Relaxed structures from a DFT study of InMe3 adsorbed on bare bixbyite Y2O3(111)

They can include metastable forms and reference structures, such as a clean host or a free molecule. Learned potentials proposed many of the starting structures, and made any amorphous part.

A slab (C3H9InO72Y48), relaxed in r2SCAN+rVV10 with the first 40 atoms held:
133
Lattice="14.9658 0 0 -7.4829 12.9608 0 0 0 29" pbc="T T F"
O -0.028 6.558 5
O -1.793 9.699 5
O 1.81 9.658 5.001
O 3.585 6.307 5.317
O -3.818 6.697 5.316
O 0.222 12.912 5.317
O 9.199 3.11 5.449
O 7.665 6.412 5.45
O 10.955 0.029 5.457
O 5.573 3.434 5.451
O 2.027 3.454 5.459
O 9.457 9.473 5.458
Y 7.277 2.026 5.811
Y 9.565 5.29 5.811
Y 5.596 5.64 5.811
Y -0.003 8.639 5.75
Y -1.866 5.791 5.893
Y 3.393 8.45 5.894
Y -1.538 11.675 5.894
Y 11.103 2.109 6.04
Y 3.754 2.286 6.041
Y 1.62 5.535 6.039
Y 7.582 8.562 6.041
Y -3.504 8.785 6.039
Y 1.873 11.597 6.039
Y 0.318 2.337 6.259
Y -5.621 11.512 6.259
Y 5.294 12.068 6.259
O 1.976 0.774 6.368
O 13.301 1.325 6.368
O 7.161 10.857 6.368
O 5.379 0.816 6.641
O 11.563 4.25 6.64
O 5.496 7.889 6.642
O -0.355 4.382 6.806
O 3.86 10.463 6.805
O -3.515 11.072 6.805
O -1.696 7.598 7.076
O 1.743 7.694 7.076
O -0.058 10.624 7.076
O 7.55 2.285 7.976
O 5.677 5.277 7.979
O 9.203 5.403 7.975
O 10.998 1.898 8.211
O 3.626 2.482 8.215
O 7.815 8.576 8.214
O 0.29 2.107 8.44
O 2.007 5.128 8.357
O -4.053 8.656 8.359
O -5.8 11.648 8.441
O 2.03 12.135 8.357
O 5.504 12.157 8.44
Y 2.136 0.876 8.826
Y 5.583 1.339 8.813
Y 13.131 1.41 8.84
Y 11.012 4.162 8.806
Y 5.847 7.46 8.81
Y 7.17 10.67 8.835
Y -0.001 4.319 9.017
Y 7.478 4.323 9.015
Y -3.736 10.791 9.022
Y 3.733 10.804 9.022
Y 9.109 1.184 9.21
Y 3.946 4.478 9.224
Y 1.824 7.229 9.201
Y 9.379 7.3 9.223
Y -2.143 7.755 9.2
Y 0.294 10.93 9.209
O -0.29 6.52 9.591
O 1.974 9.444 9.602
O -1.693 9.94 9.599
O -2.012 3.509 9.678
O 5.443 9.468 9.681
O -3.44 12.943 9.684
O 7.145 0.07 9.833
O 11.321 6.148 9.816
O 3.962 6.74 9.822
O 9.281 3.37 10.049
O 5.749 3.24 10.051
O 7.404 6.36 10.056
O 13.207 0.942 10.969
O 1.692 1.041 10.959
O 7.542 10.976 10.962
O 0.349 4.256 11.232
O 3.607 11.143 11.24
O -3.949 10.543 11.257
O 9.483 0.765 11.371
O 3.395 4.386 11.396
O 9.582 7.835 11.391
O -1.99 7.842 11.598
O 0.288 10.738 11.625
O 1.654 7.319 11.669
Y -0.326 6.301 11.774
Y 2.172 9.537 11.784
Y -1.859 10.036 11.806
Y 7.468 0.085 12.014
Y -1.63 3.106 11.995
Y 11.205 6.357 11.987
Y 3.851 6.532 11.994
Y 5.6 10.003 11.996
Y -4.016 12.828 11.967
Y 1.858 2.852 12.146
Y 9.018 9.925 12.148
Y 11.559 0.19 12.168
Y 9.371 3.016 12.215
Y 5.396 3.351 12.216
Y 7.678 6.618 12.223
Y 14.954 0.002 12.286
O 7.3 2.235 12.559
O -2.037 5.188 12.572
O 9.382 5.214 12.579
O 5.759 5.53 12.581
O 4.001 8.612 12.57
O 3.815 1.933 12.716
O 11.373 2.34 12.719
O 7.257 8.694 12.721
O -1.982 12.157 12.658
O 0.021 2.081 13.033
O -5.692 11.912 13.034
O 5.67 11.938 13.039
H -0.703 9.056 14.012
H 1.286 11.854 13.968
H -2.463 9.05 14.274
H 8.285 0.544 14.5
C -1.519 9.519 14.586
In -1.494 11.765 14.736
C 0.655 12.43 14.664
H -1.371 9.181 15.614
H -3.966 12.527 15.555
H 1.065 12.228 15.655
H 4.66 0.866 15.919
C -2.975 12.749 15.955
H -2.932 12.418 16.992

A slab (C3H9InO72Y48), relaxed in r2SCAN+rVV10 with the first 40 atoms held:
133
Lattice="14.9658 0 0 -7.4829 12.9608 0 0 0 29" pbc="T T F"
O -0.028 6.558 5
O -1.793 9.699 5
O 1.81 9.658 5.001
O 3.585 6.307 5.317
O -3.818 6.697 5.316
O 0.222 12.912 5.317
O 9.199 3.11 5.449
O 7.665 6.412 5.45
O 10.955 0.029 5.457
O 5.573 3.434 5.451
O 2.027 3.454 5.459
O 9.457 9.473 5.458
Y 7.277 2.026 5.811
Y 9.565 5.29 5.811
Y 5.596 5.64 5.811
Y -0.003 8.639 5.75
Y -1.866 5.791 5.893
Y 3.393 8.45 5.894
Y -1.538 11.675 5.894
Y 11.103 2.109 6.04
Y 3.754 2.286 6.041
Y 1.62 5.535 6.039
Y 7.582 8.562 6.041
Y -3.504 8.785 6.039
Y 1.873 11.597 6.039
Y 0.318 2.337 6.259
Y -5.621 11.512 6.259
Y 5.294 12.068 6.259
O 1.976 0.774 6.368
O 13.301 1.325 6.368
O 7.161 10.857 6.368
O 5.379 0.816 6.641
O 11.563 4.25 6.64
O 5.496 7.889 6.642
O -0.355 4.382 6.806
O 3.86 10.463 6.805
O -3.515 11.072 6.805
O -1.696 7.598 7.076
O 1.743 7.694 7.076
O -0.058 10.624 7.076
O 7.557 2.278 7.975
O 5.688 5.279 7.974
O 9.21 5.403 7.976
O 10.996 1.897 8.212
O 3.624 2.48 8.213
O 7.817 8.576 8.214
O 0.285 2.109 8.436
O 2.005 5.128 8.354
O -4.046 8.657 8.359
O -5.804 11.655 8.443
O 2.034 12.134 8.358
O 5.504 12.157 8.44
Y 5.577 1.337 8.809
Y 13.133 1.41 8.823
Y 11.009 4.165 8.805
Y 5.844 7.454 8.818
Y 7.171 10.667 8.831
Y 2.13 0.885 8.855
Y 0.003 4.317 9.016
Y 7.484 4.319 9.011
Y -3.745 10.8 9.02
Y 3.737 10.796 9.017
Y 9.109 1.179 9.223
Y 3.956 4.48 9.207
Y 1.829 7.223 9.208
Y 9.381 7.301 9.222
Y -2.138 7.759 9.203
Y 0.307 10.927 9.201
O -0.297 6.515 9.606
O 1.975 9.443 9.592
O -1.686 9.947 9.599
O -2.018 3.506 9.671
O 5.448 9.467 9.679
O -3.448 12.948 9.684
O 7.142 0.062 9.821
O 11.331 6.156 9.818
O 3.962 6.735 9.838
O 5.768 3.235 10.041
O 9.284 3.363 10.053
O 7.408 6.355 10.052
O 13.234 0.952 10.96
O 1.673 1.07 10.988
O 7.54 10.976 10.96
O 0.334 4.224 11.229
O -3.975 10.525 11.233
O 3.621 11.131 11.232
O 3.413 4.364 11.343
O 9.471 0.745 11.39
O 9.576 7.827 11.388
O 1.647 7.317 11.643
O -1.976 7.859 11.677
O 0.317 10.739 11.666
Y -0.322 6.287 11.788
Y 2.183 9.521 11.773
Y -1.866 10.084 11.779
Y 7.383 0.071 11.994
Y -1.653 3.112 11.952
Y 11.196 6.362 11.991
Y 3.82 6.496 12.035
Y 5.6 9.987 11.994
Y -3.982 12.822 11.993
Y 11.572 0.182 12.135
Y 9.019 9.917 12.146
Y 1.915 2.919 12.176
Y 9.367 2.999 12.22
Y 5.417 3.347 12.207
Y 7.672 6.609 12.22
Y 7.492 12.936 12.251
O -2.055 5.169 12.53
O 7.307 2.223 12.578
O 9.379 5.205 12.574
O 5.754 5.523 12.574
O 4.004 8.591 12.565
O -1.978 12.126 12.57
O 3.84 1.939 12.691
O 11.383 2.326 12.711
O 7.256 8.686 12.716
O -5.7 11.903 13.033
O 5.679 11.941 13.023
O -0.009 2.073 13.126
H 1.637 5.204 13.576
H 2.947 4.199 14.266
C 1.901 4.514 14.397
In 0.364 2.893 15.112
H 12.641 3.449 15.115
H 1.896 5.125 15.304
H 1.832 0.617 15.351
H -1.45 4.954 15.39
C -1.485 3.896 15.652
C 1.495 1.335 16.102
H 2.371 1.754 16.599
H -1.672 3.802 16.723
H 0.895 0.805 16.843

A slab (C3H9InO72Y48), relaxed in r2SCAN+rVV10 with the first 40 atoms held:
133
Lattice="14.9658 0 0 -7.4829 12.9608 0 0 0 29" pbc="T T F"
O -0.028 6.558 5
O -1.793 9.699 5
O 1.81 9.658 5.001
O 3.585 6.307 5.317
O -3.818 6.697 5.316
O 0.222 12.912 5.317
O 9.199 3.11 5.449
O 7.665 6.412 5.45
O 10.955 0.029 5.457
O 5.573 3.434 5.451
O 2.027 3.454 5.459
O 9.457 9.473 5.458
Y 7.277 2.026 5.811
Y 9.565 5.29 5.811
Y 5.596 5.64 5.811
Y -0.003 8.639 5.75
Y -1.866 5.791 5.893
Y 3.393 8.45 5.894
Y -1.538 11.675 5.894
Y 11.103 2.109 6.04
Y 3.754 2.286 6.041
Y 1.62 5.535 6.039
Y 7.582 8.562 6.041
Y -3.504 8.785 6.039
Y 1.873 11.597 6.039
Y 0.318 2.337 6.259
Y -5.621 11.512 6.259
Y 5.294 12.068 6.259
O 1.976 0.774 6.368
O 13.301 1.325 6.368
O 7.161 10.857 6.368
O 5.379 0.816 6.641
O 11.563 4.25 6.64
O 5.496 7.889 6.642
O -0.355 4.382 6.806
O 3.86 10.463 6.805
O -3.515 11.072 6.805
O -1.696 7.598 7.076
O 1.743 7.694 7.076
O -0.058 10.624 7.076
O 7.543 2.287 7.973
O 5.675 5.275 7.976
O 9.208 5.406 7.975
O 10.999 1.899 8.213
O 3.624 2.482 8.214
O 7.819 8.575 8.213
O 0.285 2.107 8.443
O 2.003 5.129 8.359
O -4.049 8.656 8.358
O -5.804 11.649 8.44
O 2.033 12.134 8.354
O 5.508 12.153 8.437
Y 2.136 0.877 8.831
Y 5.582 1.334 8.818
Y 11.013 4.162 8.808
Y 5.849 7.452 8.806
Y 7.171 10.669 8.824
Y 13.129 1.403 8.854
Y -0.004 4.318 9.02
Y 7.477 4.322 9.01
Y -3.742 10.799 9.017
Y 3.737 10.805 9.016
Y 9.102 1.186 9.206
Y 3.946 4.474 9.221
Y 1.826 7.23 9.203
Y 9.384 7.299 9.224
Y -2.141 7.763 9.201
Y 0.306 10.934 9.207
O -0.295 6.528 9.599
O 1.983 9.446 9.605
O -1.689 9.95 9.592
O -2.013 3.501 9.684
O 5.449 9.461 9.673
O -3.446 12.945 9.679
O 7.146 0.064 9.838
O 11.335 6.154 9.821
O 3.963 6.735 9.818
O 9.274 3.378 10.04
O 5.752 3.238 10.052
O 7.405 6.359 10.053
O 13.197 0.914 10.987
O 1.684 1.042 10.96
O 7.517 10.988 10.96
O 0.349 4.257 11.233
O -3.974 10.532 11.232
O 3.651 11.137 11.23
O 9.474 0.774 11.342
O 3.393 4.38 11.388
O 9.58 7.83 11.391
O 0.316 10.729 11.642
O 1.659 7.32 11.676
O -1.982 7.866 11.666
Y -0.324 6.303 11.78
Y 2.192 9.539 11.788
Y -1.861 10.091 11.773
Y 7.424 0.06 12.035
Y -1.636 3.102 11.994
Y 11.207 6.359 11.994
Y 3.852 6.514 11.99
Y 5.609 9.976 11.955
Y -3.973 12.817 11.995
Y 1.861 2.852 12.146
Y 9.015 9.932 12.134
Y 11.473 0.2 12.175
Y 9.352 3.019 12.206
Y 5.401 3.34 12.219
Y 7.678 6.614 12.22
Y 0.01 0.021 12.251
O 4.027 8.596 12.536
O 7.299 2.222 12.574
O -2.035 5.185 12.571
O 9.38 5.217 12.578
O 5.762 5.521 12.574
O -1.965 12.133 12.566
O 3.809 1.941 12.716
O 11.36 2.358 12.688
O 7.253 8.695 12.706
O 0.019 2.074 13.034
O -5.704 11.909 13.023
O 5.685 11.919 13.13
H 2.156 11.773 13.574
H 9.825 0.455 14.257
C 2.611 12.357 14.392
H 4.46 9.166 14.944
In 4.796 11.888 15.125
H 13.601 1.303 15.33
H 2.091 12.04 15.3
C 4.861 9.807 15.731
H 5.892 9.508 15.925
C 13.034 0.727 16.065
H 12.207 1.344 16.422
H 4.281 9.655 16.643
H 13.687 0.499 16.907

A slab (C3H9InO72Y48), relaxed in r2SCAN+rVV10 with the first 40 atoms held:
133
Lattice="14.9658 0 0 -7.4829 12.9608 0 0 0 29" pbc="T T F"
O -0.028 6.558 5
O -1.793 9.699 5
O 1.81 9.658 5.001
O 3.585 6.307 5.317
O -3.818 6.697 5.316
O 0.222 12.912 5.317
O 9.199 3.11 5.449
O 7.665 6.412 5.45
O 10.955 0.029 5.457
O 5.573 3.434 5.451
O 2.027 3.454 5.459
O 9.457 9.473 5.458
Y 7.277 2.026 5.811
Y 9.565 5.29 5.811
Y 5.596 5.64 5.811
Y -0.003 8.639 5.75
Y -1.866 5.791 5.893
Y 3.393 8.45 5.894
Y -1.538 11.675 5.894
Y 11.103 2.109 6.04
Y 3.754 2.286 6.041
Y 1.62 5.535 6.039
Y 7.582 8.562 6.041
Y -3.504 8.785 6.039
Y 1.873 11.597 6.039
Y 0.318 2.337 6.259
Y -5.621 11.512 6.259
Y 5.294 12.068 6.259
O 1.976 0.774 6.368
O 13.301 1.325 6.368
O 7.161 10.857 6.368
O 5.379 0.816 6.641
O 11.563 4.25 6.64
O 5.496 7.889 6.642
O -0.355 4.382 6.806
O 3.86 10.463 6.805
O -3.515 11.072 6.805
O -1.696 7.598 7.076
O 1.743 7.694 7.076
O -0.058 10.624 7.076
O 7.552 2.281 7.98
O 5.681 5.274 7.979
O 9.204 5.401 7.978
O 10.992 1.897 8.213
O 3.625 2.482 8.214
O 7.82 8.573 8.215
O 0.284 2.113 8.44
O 2.009 5.127 8.357
O -4.049 8.65 8.364
O -5.802 11.651 8.442
O 2.03 12.137 8.358
O 5.506 12.162 8.439
Y 2.131 0.881 8.849
Y 5.574 1.337 8.81
Y 13.131 1.415 8.826
Y 11 4.154 8.803
Y 5.849 7.456 8.813
Y 7.172 10.67 8.832
Y -0.001 4.328 9.015
Y 7.473 4.316 9.019
Y -3.738 10.796 9.028
Y 3.736 10.804 9.016
Y 9.104 1.177 9.228
Y 3.946 4.475 9.227
Y 1.839 7.232 9.198
Y 9.38 7.297 9.221
Y -2.136 7.757 9.207
Y 0.299 10.925 9.205
O -0.276 6.528 9.589
O 1.978 9.452 9.593
O -1.687 9.947 9.614
O -2.023 3.518 9.684
O 5.444 9.467 9.675
O -3.445 12.945 9.685
O 7.141 0.063 9.822
O 11.324 6.131 9.828
O 3.973 6.734 9.83
O 5.75 3.234 10.059
O 9.274 3.361 10.058
O 7.411 6.357 10.059
O 13.209 0.955 10.957
O 1.688 1.066 10.976
O 7.538 10.973 10.957
O 0.306 4.26 11.23
O -3.97 10.512 11.242
O 3.62 11.142 11.23
O 9.462 0.748 11.402
O 3.383 4.384 11.388
O 9.595 7.812 11.405
O 1.668 7.334 11.62
O -1.996 7.812 11.572
O 0.309 10.733 11.666
Y -0.273 6.33 11.782
Y 2.186 9.539 11.776
Y -1.865 10.055 11.811
Y 7.371 0.065 11.996
Y -1.625 3.083 11.97
Y 11.189 6.37 11.975
Y 3.847 6.521 12.009
Y 5.604 9.998 11.991
Y -3.987 12.821 11.999
Y 11.564 0.189 12.145
Y 9.017 9.926 12.146
Y 1.849 2.883 12.189
Y 9.353 2.994 12.224
Y 5.385 3.343 12.228
Y 7.677 6.604 12.227
Y -7.483 12.959 12.276
O 7.285 2.22 12.583
O 9.395 5.202 12.581
O 5.758 5.522 12.58
O 4.005 8.606 12.572
O -1.985 12.114 12.565
O 3.799 1.945 12.73
O 11.378 2.35 12.712
O 7.256 8.68 12.708
O -2.01 5.201 12.767
O -0.018 2.072 13.03
O -5.7 11.9 13.033
O 5.667 11.941 13.027
H 1.411 5.375 13.497
H -0.494 8.272 13.872
C 0.915 5.054 14.426
H -2.207 8.296 14.358
H 0.915 3.961 14.487
C -1.218 7.896 14.61
In -1.226 5.657 14.778
H 1.519 5.45 15.246
H -0.926 8.313 15.576
H 12.247 3.618 15.711
C -2.455 4.571 16.171
H 11.596 5.12 16.393
H -1.927 4.379 17.105

The free adsorbate (C3H9In), relaxed in r2SCAN+rVV10:
13
C3H9In
In -0.002 0.016 -0.023
C -1.654 1.185 0.759
H -1.799 0.946 1.815
H -2.578 0.94 0.236
H -1.467 2.255 0.673
C 1.933 0.933 -0.368
H 2.607 0.674 0.452
H 1.86 2.018 -0.418
H 2.38 0.562 -1.291
C -0.285 -2.098 -0.418
H -0.069 -2.666 0.491
H -1.314 -2.312 -0.706
H 0.388 -2.451 -1.2
